Relaxed structures from a DFT study of these cases:
- an O vacancy with 2 N in place of 2 O beside it near the interface of amorphous HfO2 on amorphous In3GaZn2O8
- an O vacancy near the interface of amorphous HfO2 on amorphous In3GaZn2O8

They can include metastable forms and reference structures, such as a clean host or a free molecule. Learned potentials proposed many of the starting structures, and made any amorphous part.

A periodic cell (Ga10Hf40In30N2O157Zn20, charge -2), relaxed in r2SCAN:
259
Lattice="11 0 0 0 11 0 0 0 26.6804" pbc="T T T"
In 1.657 9.262 0.232
O 4.308 5.716 0.31
O 4.984 0.048 0.528
O 3.414 8.263 0.683
Ga 0.794 4.088 0.75
In 9.571 1.832 0.933
O 10.473 5.401 0.908
Zn 5.025 1.907 1.107
O 0.364 7.79 1.104
O 6.97 5.309 1.433
Zn 6.87 7.399 1.444
O 7.385 9.675 1.457
O 8.815 7.35 1.55
In 9.56 9.4 1.769
O 0.538 2.613 1.911
In 4.81 9.508 1.929
O 0.645 10.225 1.872
In 1.831 0.963 2.014
O 1.902 5.056 1.985
In 3.619 6.505 2.082
Zn 7.175 0.422 2.291
In 8.854 5.275 2.341
O 3.526 2.169 2.437
Ga 0.694 6.465 2.396
O 9.19 0.419 2.473
O 6.405 2.291 2.508
Zn 5.913 4.135 2.495
O 9.11 3.208 2.75
O 5.33 7.619 2.75
O 3.076 10.412 2.917
Zn 3 3.814 3.322
O 2.08 7.363 3.258
O 4.565 5.038 3.462
O 5.734 10.709 3.523
O 10.467 5.952 3.659
In 1.472 9.258 3.684
Zn 4.19 0.842 3.85
O 10.208 9.096 3.864
Zn 7.729 2.466 3.988
In 10.973 3.373 3.997
O 0.668 1.254 4.248
O 7.849 5.631 4.232
In 9.897 0.131 4.518
In 5.716 6.609 4.674
In 9.197 7.386 4.684
O 1.825 3.977 4.8
O 7.244 8.129 4.822
O 7.959 0.713 4.938
In 6.599 9.969 5.323
O 3.448 1.34 5.497
O 9.741 3.631 5.62
O 6.999 3.123 5.691
O 3.78 6.934 5.654
O 1.788 9.341 5.728
Ga 8.04 4.67 5.866
In 1.499 1.088 6.25
In 2.597 5.261 6.279
O 4.701 9.715 6.299
O 6.298 5.563 6.369
O 10.593 0.043 6.514
Ga 3.291 8.495 6.505
O 9.872 7.945 6.553
Ga 4.218 0.41 6.923
In 7.598 1.456 6.982
Zn 5.469 3.609 6.957
Zn 0.288 9.18 7.004
O 7.429 10.374 7.2
O 5.534 1.573 7.39
O 8.826 5.316 7.424
O 0.958 5.531 7.463
O 3.838 4.334 7.594
In 10.552 3.965 7.677
O 2.686 0.219 7.88
O 0.829 2.234 7.92
Ga 9.139 7.042 7.949
O 9.059 2.351 8.081
Zn 6.257 6.099 8.186
O 2.727 8.114 8.209
In 10.274 0.61 8.588
O 7.527 7.563 8.718
O 6.324 4.114 8.809
O 0.438 9.803 8.858
Zn 1.448 6.711 8.996
In 7.016 9.648 9.085
O 10.406 7.038 9.29
Zn 5.394 1.29 9.417
Zn 2.055 1.946 9.415
In 2.59 9.757 9.563
O 4.987 10.353 9.566
O 7.261 1.306 9.696
In 4.327 4.433 9.73
O 9.014 10.078 9.741
O 3.92 2.365 9.782
In 7.997 3.426 9.806
O 10.033 4.252 9.808
O 5.256 6.503 9.818
O 2.589 5.713 10.25
Ga 10.481 8.833 10.277
O 10.372 1.265 10.545
O 1.287 8.133 10.722
O 2.302 0.435 10.763
Ga 9.808 5.925 10.802
In 6.997 7.073 11
O 1.591 2.946 11.207
O 8.02 5.289 11.155
In 3.785 7.126 11.234
O 6.687 9.121 11.171
In 8.466 0.633 11.25
O 9.168 7.692 11.338
O 3.569 9.131 11.589
Ga 5.159 10.105 11.551
In 10.561 3.098 11.67
Zn 0.737 0.437 11.829
In 3.635 1.977 11.931
O 8.448 2.755 11.863
N 4.199 4.09 11.952
O 10.766 9.754 12.12
O 5.475 0.851 12.22
In 2.165 4.733 12.164
O 10.925 5.279 12.172
O 5.467 6.785 12.547
In 1.32 8.407 12.817
Zn 7.692 4.199 13.021
O 8.047 10.742 13.027
In 9.105 8.837 13.101
O 10.83 1.517 13.189
Ga 5.344 4.921 13.18
O 2.556 6.662 13.191
O 2.667 1.018 13.602
O 5.223 9.842 13.707
O 10.684 7.527 13.881
O 1.213 3.929 13.97
Zn 5.84 7.993 14.036
Hf 6.396 0.383 14.207
O 7.721 7.814 14.156
Hf 10.959 5.597 14.326
O 9.174 4.592 14.355
Zn 3.402 10.359 14.355
Zn 9.809 0.733 14.701
Hf 1.221 2.032 14.684
O 2.238 8.804 14.719
N 4.451 5.243 14.895
O 5.263 1.971 15.052
Hf 3.234 6.852 15.227
O 8.139 0.29 15.408
O 0.546 10.989 15.423
Zn 8.309 6.725 15.547
O 10.443 2.431 15.683
O 4.875 8.027 15.73
Hf 5.74 3.948 15.763
O 1.501 5.936 15.795
O 2.514 2.391 16.236
O 10.006 5.945 16.239
O 5.88 10.783 16.215
O 7.54 2.731 16.313
Hf 9.225 3.866 16.375
O 7.063 5.371 16.365
O 3.192 10.709 16.368
Hf 1.41 9.711 16.635
Hf 4.396 1.234 16.81
O 7.652 7.908 17.082
Hf 7.849 0.898 17.29
O 2.522 7.791 17.348
O 10.838 8.261 17.332
Hf 5.85 8.94 17.262
O 4.726 3.434 17.384
O 0.164 4.11 17.583
Hf 0.643 6.373 17.598
O 9.575 10.658 17.658
Hf 2.022 3.287 17.924
O 8.666 4.607 18.216
O 5.989 1.289 18.303
O 9.242 2.017 18.323
Hf 7.114 5.984 18.333
Hf 9.097 8.793 18.316
O 5.324 7.295 18.399
O 7.296 10.044 18.514
O 1.409 10.59 18.508
O 3.41 1.863 18.676
O 2.215 5.175 18.709
O 4.633 9.777 18.76
O 0.896 2.08 19.069
Hf 3.517 8.048 19.173
Hf 10.529 0.499 19.273
Hf 5.246 2.973 19.439
Hf 10.085 3.637 19.413
O 6.111 4.739 19.421
O 10.695 5.856 19.507
O 8.36 7.156 19.481
O 1.48 7.713 19.797
O 10.139 9.391 19.94
Hf 2.634 0.542 20.062
Hf 6.246 10.965 20.145
O 6.824 2.249 20.521
Hf 1.537 5.764 20.618
O 3.691 6.608 20.604
O 9.926 1.918 20.739
O 8.756 4.444 20.748
O 4.58 1.044 20.757
O 2.984 9.585 20.772
O 0.768 0.102 21.007
O 0.557 3.971 21.002
O 4.307 3.7 21.12
Hf 9.303 6.328 21.136
O 7.983 10.857 21.062
Hf 0.731 9.029 21.24
O 2.348 1.909 21.629
O 5.836 9.58 21.665
O 0.101 6.954 21.91
Hf 7.471 3.45 21.956
Hf 0.407 2.125 22.057
O 8.023 7.607 22.071
Hf 4.41 5.523 22.176
O 6.421 5.174 22.384
O 2.288 5.655 22.504
Hf 7.971 9.565 22.536
Hf 4.029 9.204 22.631
Hf 4.118 2.183 22.652
O 10.091 9.381 22.744
O 1.994 8.569 22.856
O 8.873 5.386 23.068
O 4.019 0.121 23.169
O 6.151 2.334 23.223
O 4.812 7.345 23.248
O 8.802 2.647 23.295
O 4.037 4.088 23.602
O 0.586 0.655 23.702
O 0.381 3.234 23.793
Hf 7.259 6.592 23.786
Hf 1.347 6.873 23.802
O 8.497 10.917 24.179
O 7.197 8.616 24.287
Hf 9.678 4.223 24.545
O 3.178 1.937 24.602
Hf 10.402 10.23 24.589
Hf 7.466 1.717 24.688
O 3.811 9.217 24.829
O 6.062 0.198 24.921
O 10.935 5.9 24.907
O 5.766 5.807 25.006
O 2.797 6.3 25.033
O 0.527 8.509 25.206
Hf 4.06 0.171 25.278
Hf 1.101 1.887 25.27
O 8.02 3.507 25.53
O 8.407 6.228 25.472
Hf 3.809 4.281 25.572
Hf 4.481 7.367 25.57
Hf 7.231 9.877 26.046
O 10.746 0.562 26.139
O 10.564 3.126 26.197
O 9.235 9.146 26.174
O 5.267 3.13 26.327
O 2.111 3.518 26.285
Zn 6.716 4.683 26.317
Hf 10.009 7.12 26.326
O 2.307 0.321 26.487
O 7.883 0.949 26.619
O 5.979 8.306 26.608

A periodic cell (Ga10Hf40In30N2O157Zn20, charge +3, net moment 1 μB), relaxed in r2SCAN:
259
Lattice="11 0 0 0 11 0 0 0 26.6804" pbc="T T T"
O 7.886 0.925 0.049
O 4.343 5.725 0.341
In 1.714 9.256 0.278
O 5.061 0.013 0.544
O 3.455 8.247 0.735
Ga 0.844 4.085 0.755
O 10.509 5.398 0.915
In 9.634 1.832 0.96
Zn 5.004 1.898 1.058
O 0.374 7.797 1.154
O 6.983 5.324 1.438
Zn 6.91 7.408 1.463
O 7.433 9.599 1.496
O 8.845 7.338 1.636
In 9.66 9.376 1.799
O 0.565 2.624 1.929
O 0.721 10.207 1.942
In 1.86 0.959 2.038
O 1.927 5.035 2.027
In 4.811 9.493 1.962
Zn 7.188 0.436 2.106
In 3.648 6.486 2.115
In 8.872 5.242 2.325
O 3.544 2.181 2.402
Zn 5.909 4.117 2.444
Ga 0.724 6.455 2.421
O 9.202 0.379 2.467
O 6.375 2.258 2.512
O 9.108 3.181 2.753
O 5.372 7.607 2.774
O 3.138 10.421 2.985
Zn 3.008 3.79 3.341
O 2.116 7.326 3.309
O 4.587 5.004 3.485
O 5.828 10.712 3.472
O 10.505 5.87 3.673
Zn 4.315 0.9 3.768
In 1.567 9.234 3.757
Zn 7.722 2.374 3.936
O 10.283 9.077 3.904
In 10.974 3.417 3.957
O 0.685 1.285 4.223
O 7.877 5.611 4.225
In 9.959 0.118 4.509
In 5.761 6.557 4.651
In 9.237 7.364 4.653
O 8.019 0.675 4.939
O 1.847 3.852 4.878
O 7.271 8.056 4.925
In 6.652 9.935 5.269
O 3.535 1.423 5.403
O 9.778 3.623 5.633
O 7.043 3.066 5.659
O 3.872 6.871 5.747
Ga 8.093 4.616 5.808
O 1.883 9.179 5.818
In 1.554 1.357 6.164
In 2.646 5.22 6.252
O 6.279 5.427 6.338
O 4.747 9.728 6.289
O 10.722 0.079 6.507
O 9.904 7.963 6.525
Ga 3.415 8.441 6.569
Ga 4.258 0.449 6.79
Zn 5.502 3.566 6.837
In 7.645 1.414 6.938
Zn 0.318 9.2 6.952
O 7.451 10.349 7.172
O 5.57 1.576 7.385
O 8.792 5.347 7.388
O 1.017 5.514 7.467
O 3.864 4.199 7.55
In 10.527 3.99 7.652
O 2.725 0.406 7.781
O 0.839 2.318 7.917
Ga 9.105 7.096 7.883
O 9.076 2.305 8.086
Zn 6.44 6.024 8.126
O 2.992 8.114 8.393
In 10.342 0.568 8.548
O 7.518 7.579 8.714
O 6.389 4.04 8.758
O 0.553 9.732 8.867
Zn 1.336 6.606 8.998
In 7.032 9.696 9.055
Zn 2.122 2.078 9.335
O 10.335 7.007 9.252
Zn 5.401 1.266 9.384
In 2.657 10.019 9.383
In 4.46 4.397 9.645
O 4.897 10.355 9.574
O 7.27 1.13 9.684
In 8.011 3.288 9.748
O 5.356 6.407 9.74
O 9.091 9.994 9.691
O 10.008 4.237 9.789
O 3.987 2.397 9.858
O 2.726 5.569 10.196
Ga 10.526 8.762 10.238
In 3.7 7.418 10.401
O 10.383 1.173 10.518
O 2.279 0.535 10.721
O 1.277 7.755 10.679
Ga 9.76 5.91 10.757
In 7.002 7.131 11.001
O 1.637 3.011 11.14
O 6.654 9.189 11.114
In 8.489 0.484 11.238
O 7.95 5.271 11.15
O 9.154 7.656 11.348
O 3.456 9.121 11.527
In 10.59 2.986 11.556
Ga 5.096 10.111 11.572
O 8.425 2.682 11.797
Zn 0.758 0.363 11.85
In 3.564 1.948 11.928
N 4.234 4.098 12.045
In 1.949 4.832 12.037
O 10.922 9.618 12.034
O 5.439 0.889 12.218
O 10.772 5.176 12.188
O 5.455 6.971 12.478
In 1.529 8.294 12.69
Zn 8.265 4.316 12.795
O 10.827 1.513 13.135
Ga 4.467 5.608 13.141
In 9.268 8.772 13.133
O 8.145 10.686 13.081
O 2.678 6.488 13.242
O 2.604 1.014 13.561
O 5.169 9.871 13.639
O 10.863 7.448 13.819
O 1.234 3.951 13.931
Zn 5.941 8.115 13.986
O 7.8 7.794 14.127
Hf 6.367 0.415 14.203
O 9.013 4.71 14.433
Hf 10.979 5.573 14.415
Zn 3.364 10.4 14.35
Zn 9.739 0.759 14.646
O 2.257 8.78 14.644
Hf 1.18 2.05 14.687
O 5.258 2.017 15.041
N 4.482 5.361 15.006
O 0.449 0.007 15.396
O 8.056 0.463 15.419
Hf 3.106 7.122 15.479
O 10.406 2.524 15.591
Zn 8.265 6.707 15.582
O 4.935 7.983 15.665
Hf 5.742 3.862 15.918
O 1.504 5.911 15.859
O 5.787 10.777 16.133
O 2.472 2.415 16.224
O 10.004 5.946 16.25
O 3.063 10.734 16.296
O 7.472 2.819 16.375
O 6.906 5.446 16.372
Hf 9.217 3.886 16.465
Hf 1.282 9.792 16.71
Hf 4.306 1.179 16.862
O 7.634 7.932 17.077
Hf 5.819 8.958 17.219
Hf 7.795 0.938 17.342
O 2.491 7.895 17.312
O 4.636 3.431 17.4
O 10.785 8.293 17.376
O 0.118 4.121 17.608
Hf 0.626 6.412 17.685
O 9.488 10.701 17.682
Hf 1.989 3.324 17.932
O 9.238 2.114 18.24
O 8.607 4.688 18.227
O 5.935 1.296 18.305
Hf 7.056 6.053 18.37
O 5.29 7.414 18.427
Hf 9.034 8.821 18.356
O 4.49 9.942 18.515
O 7.219 10.053 18.507
O 1.264 10.698 18.492
O 3.351 1.865 18.66
O 2.173 5.191 18.721
O 0.882 2.151 19.151
Hf 10.463 0.582 19.271
O 5.967 4.816 19.34
Hf 3.599 8.182 19.405
Hf 5.24 2.995 19.5
Hf 10.038 3.701 19.462
O 10.666 5.889 19.513
O 8.326 7.209 19.518
O 1.484 7.735 19.753
O 10.005 9.498 20.013
Hf 5.897 10.72 20.049
Hf 2.492 0.691 20.114
O 6.829 2.433 20.532
O 4.513 1.056 20.737
O 9.806 1.968 20.729
O 8.694 4.52 20.742
Hf 1.524 5.797 20.659
O 3.621 6.591 20.661
O 2.707 9.728 20.747
O 5.069 9.057 20.91
O 0.624 0.2 21.027
O 0.475 4.011 21.051
O 4.272 3.697 21.155
Hf 9.286 6.361 21.164
Hf 0.694 9.085 21.214
O 7.339 10.658 21.383
O 2.293 1.938 21.735
O 0.097 6.994 21.896
Hf 7.501 3.486 22.025
Hf 0.312 2.157 22.105
O 8.029 7.623 22.121
Hf 4.393 5.507 22.227
O 6.406 5.2 22.397
O 2.259 5.647 22.547
Hf 3.901 9.142 22.613
Hf 4.142 2.159 22.677
Hf 8.197 9.54 22.687
O 1.959 8.574 22.838
O 10.209 9.416 22.815
O 4.188 0.041 23.132
O 8.847 5.353 23.104
O 6.188 2.366 23.284
O 8.883 2.608 23.322
O 4.8 7.371 23.283
O 4.029 4.061 23.631
O 0.598 0.677 23.749
O 0.436 3.255 23.833
Hf 7.254 6.58 23.812
Hf 1.351 6.872 23.84
O 7.251 8.646 24.283
O 8.594 10.92 24.303
O 3.215 1.846 24.582
Hf 9.728 4.194 24.568
Hf 7.494 1.717 24.72
Hf 10.504 10.251 24.709
O 6.125 0.182 24.946
O 10.926 5.91 24.909
O 3.749 9.197 24.872
O 5.753 5.792 25.01
O 2.804 6.303 25.068
Hf 4.118 0.119 25.279
Hf 1.178 1.89 25.294
O 0.58 8.5 25.258
O 8.395 6.263 25.517
O 8.069 3.486 25.568
Hf 3.866 4.303 25.601
Hf 4.48 7.373 25.601
Hf 7.281 9.861 26.054
O 10.834 0.561 26.231
O 10.615 3.12 26.215
O 9.285 9.135 26.234
O 5.323 3.133 26.325
O 2.179 3.508 26.305
Zn 6.773 4.703 26.309
Hf 10.034 7.104 26.351
O 2.38 0.308 26.528
O 6.036 8.291 26.596

A periodic cell (Ga10Hf40In30N2O157Zn20, charge +3, net moment 1 μB), relaxed in r2SCAN:
259
Lattice="11 0 0 0 11 0 0 0 26.6804" pbc="T T T"
O 7.896 0.96 -0.001
O 4.326 5.721 0.345
In 1.718 9.255 0.277
O 5.056 0.005 0.53
Ga 0.84 4.082 0.755
O 3.46 8.249 0.752
O 10.527 5.403 0.92
In 9.624 1.831 0.956
Zn 5.049 1.884 1.058
O 0.396 7.795 1.149
O 6.979 5.301 1.445
Zn 6.914 7.4 1.427
O 7.428 9.629 1.484
O 8.861 7.339 1.612
In 9.633 9.396 1.807
O 0.572 2.619 1.922
O 0.727 10.209 1.944
In 1.879 0.959 2.013
O 1.932 5.019 2.049
In 4.855 9.5 1.968
In 3.659 6.489 2.127
Zn 7.223 0.42 2.199
In 8.88 5.263 2.312
O 3.557 2.185 2.397
Ga 0.74 6.459 2.412
O 9.243 0.408 2.488
O 6.375 2.257 2.528
Zn 5.907 4.111 2.473
O 9.13 3.205 2.757
O 5.391 7.608 2.78
O 3.157 10.429 2.979
Zn 3.016 3.785 3.342
O 2.128 7.316 3.333
O 4.585 5.014 3.51
O 5.829 10.7 3.534
O 10.541 5.871 3.68
In 1.592 9.239 3.742
Zn 4.331 0.913 3.761
Zn 7.758 2.378 3.92
In 10.989 3.452 3.941
O 10.308 9.105 3.913
O 0.725 1.335 4.244
O 7.929 5.658 4.208
In 10.018 0.154 4.52
In 5.813 6.588 4.628
In 9.289 7.384 4.661
O 1.879 3.82 4.931
O 8.077 0.692 4.952
O 7.327 8.077 4.988
In 6.689 9.958 5.293
O 3.617 1.467 5.421
O 7.098 3.085 5.629
O 9.835 3.69 5.651
Ga 8.13 4.651 5.787
O 3.919 6.894 5.787
O 1.937 9.208 5.814
In 1.632 1.52 6.157
In 2.68 5.256 6.23
O 6.326 5.443 6.275
O 4.795 9.737 6.4
O 10.808 0.165 6.545
O 10.036 8.012 6.517
Ga 3.443 8.464 6.582
Ga 4.305 0.483 6.816
Zn 5.515 3.587 6.763
In 7.678 1.478 6.937
Zn 0.391 9.307 6.956
O 7.496 10.414 7.171
O 5.602 1.611 7.446
O 8.854 5.452 7.363
O 1.093 5.573 7.505
O 3.849 4.186 7.555
In 10.579 4.063 7.651
O 2.761 0.488 7.8
Ga 9.227 7.178 7.876
O 0.927 2.419 7.962
Zn 6.613 6.148 7.978
O 9.13 2.367 8.082
O 2.931 8.122 8.431
In 10.453 0.701 8.554
O 6.538 4.124 8.661
O 7.654 7.699 8.697
Zn 1.333 6.855 8.871
O 0.6 9.715 8.941
In 7.011 9.825 9.036
O 10.432 7.166 9.32
Zn 5.405 1.349 9.441
Zn 2.233 2.232 9.407
In 2.709 10.109 9.391
In 4.659 4.471 9.467
O 5.431 6.577 9.471
O 4.885 10.431 9.612
O 7.283 1.218 9.714
In 8.09 3.354 9.732
O 9.063 10.156 9.653
O 10.062 4.334 9.777
O 4.124 2.574 10.086
Ga 10.326 8.923 10.187
In 3.779 7.342 10.38
O 10.453 1.218 10.535
O 2.342 0.649 10.717
Ga 9.818 5.95 10.796
O 1.723 6.844 10.869
In 7.069 7.223 10.859
O 1.692 3.186 11.128
O 7.963 5.342 11.124
O 6.696 9.279 11.068
O 3.928 5.35 11.218
In 8.511 0.599 11.27
O 9.162 7.725 11.343
O 3.375 9.091 11.432
In 10.659 3.044 11.586
Ga 5.088 10.07 11.584
O 8.475 2.755 11.772
Zn 0.834 0.349 11.893
O 0.112 9.489 11.867
In 3.599 1.874 12.082
In 2.061 4.872 12.215
O 10.728 5.179 12.247
O 5.49 0.818 12.278
O 5.626 7.174 12.409
In 1.626 8.163 12.606
Zn 8.154 4.352 12.789
Ga 4.635 5.789 12.936
O 10.761 1.486 13.097
O 8.313 10.677 13.094
In 9.365 8.768 13.16
N 3.805 3.648 13.273
O 2.384 0.827 13.511
O 2.929 6.519 13.495
O 5.057 9.78 13.609
O 10.931 7.42 13.756
N 4.9 4.202 13.866
O 1.052 3.914 13.991
Zn 6.007 8.135 14.057
O 7.87 7.887 14.221
Hf 6.275 0.31 14.262
O 8.914 4.72 14.446
Hf 10.895 5.545 14.424
Zn 3.282 10.373 14.389
Zn 9.592 0.689 14.565
O 2.111 8.81 14.638
Hf 1.05 1.967 14.705
O 5.167 1.783 15.119
O 0.289 10.966 15.389
O 7.94 0.347 15.466
Hf 2.956 7.269 15.517
O 10.26 2.428 15.565
Zn 8.173 6.633 15.586
O 4.895 7.759 15.646
Hf 5.742 3.734 15.78
O 1.473 5.913 15.86
O 5.61 10.568 16.089
O 2.343 2.324 16.226
O 7.423 2.752 16.3
O 6.726 5.413 16.31
O 9.944 5.92 16.256
O 2.916 10.688 16.315
Hf 9.164 3.841 16.446
Hf 1.115 9.806 16.76
Hf 4.216 1.086 16.885
O 7.553 7.852 17.099
Hf 5.75 8.868 17.229
O 4.538 3.391 17.265
O 2.358 7.977 17.334
Hf 7.759 0.898 17.367
O 10.678 8.259 17.393
O 0.05 4.084 17.574
Hf 0.543 6.38 17.688
O 9.435 10.664 17.721
Hf 1.935 3.3 17.913
O 9.171 2.097 18.233
O 8.511 4.647 18.185
O 5.884 1.257 18.264
Hf 6.973 5.995 18.335
O 5.167 7.366 18.43
Hf 8.943 8.775 18.396
O 4.428 9.927 18.502
O 7.142 10.002 18.484
O 1.175 10.706 18.527
O 3.293 1.864 18.672
O 2.093 5.18 18.704
O 0.815 2.152 19.154
Hf 10.391 0.568 19.308
O 5.85 4.79 19.295
Hf 3.519 8.185 19.432
Hf 5.166 2.97 19.462
Hf 9.98 3.689 19.457
O 10.593 5.866 19.495
O 8.229 7.155 19.517
O 1.421 7.723 19.769
O 9.929 9.46 20.04
Hf 5.826 10.692 20.048
Hf 2.418 0.7 20.142
O 6.76 2.422 20.494
O 4.452 1.035 20.727
O 9.733 1.971 20.726
O 8.619 4.509 20.709
Hf 1.467 5.786 20.668
O 3.555 6.573 20.658
O 2.636 9.736 20.756
O 4.994 9.037 20.9
O 0.544 0.196 21.049
O 4.23 3.678 21.141
O 0.398 4.008 21.052
Hf 9.224 6.341 21.172
Hf 0.632 9.069 21.236
O 7.284 10.624 21.36
O 2.229 1.94 21.749
O 0.048 6.974 21.885
Hf 7.448 3.46 22.003
Hf 0.234 2.157 22.128
O 7.985 7.619 22.116
Hf 4.359 5.495 22.218
O 6.373 5.188 22.385
O 2.214 5.626 22.546
Hf 3.852 9.131 22.632
Hf 4.106 2.153 22.674
Hf 8.162 9.534 22.69
O 1.917 8.557 22.84
O 10.176 9.391 22.828
O 4.157 0.033 23.127
O 8.819 5.354 23.084
O 6.155 2.347 23.257
O 8.874 2.608 23.287
O 4.757 7.362 23.274
O 4.005 4.057 23.624
O 0.558 0.682 23.747
O 0.413 3.262 23.835
Hf 7.23 6.579 23.822
Hf 1.329 6.853 23.855
O 7.233 8.643 24.285
O 8.581 10.924 24.278
O 3.191 1.841 24.574
Hf 9.699 4.208 24.563
Hf 7.485 1.709 24.709
Hf 10.478 10.245 24.719
O 6.107 0.185 24.937
O 10.903 5.906 24.916
O 3.716 9.194 24.875
O 5.729 5.79 25.011
O 2.782 6.294 25.072
Hf 4.104 0.12 25.277
Hf 1.154 1.892 25.29
O 0.565 8.497 25.262
O 8.028 3.508 25.513
O 8.388 6.265 25.509
Hf 3.852 4.301 25.6
Hf 4.462 7.373 25.615
Hf 7.261 9.88 26.088
O 10.83 0.557 26.231
O 10.586 3.125 26.212
O 9.271 9.145 26.229
O 5.303 3.125 26.315
O 2.162 3.507 26.296
Zn 6.744 4.69 26.32
Hf 10.023 7.119 26.364
O 2.372 0.313 26.525
O 6.015 8.287 26.582
